Relaxed surfaces of KRhGeSeS3 (R-3)

Miller indices refer to the conventional cell with roughly a = 6.0 Å, c = 34.8 Å. A slab's termination, or an adsorbate's site, needn't be the most stable one. Unless it was free, the lattice is the bulk crystal's, which may come from another functional.

A (0001) slab (2 Ge, 2 K, 2 Rh, 6 S and 2 Se atoms), relaxed in r2SCAN:
14
Lattice="6.0211 0 0 -3.0105 5.2144 0 0 0 24.0748" pbc="T T F"
Se 0 0 7.759
K 3.011 1.738 7.918
Ge 0 0 10.045
S 2.22 0.011 10.641
S 4.902 1.917 10.641
S 1.91 3.287 10.641
Rh 0 3.476 12.022
Rh 3.011 1.738 12.053
S 1.1 1.928 13.434
S -1.891 3.298 13.434
S 0.791 5.203 13.434
Ge 0 0 14.03
K 0 3.476 16.157
Se 0 0 16.316
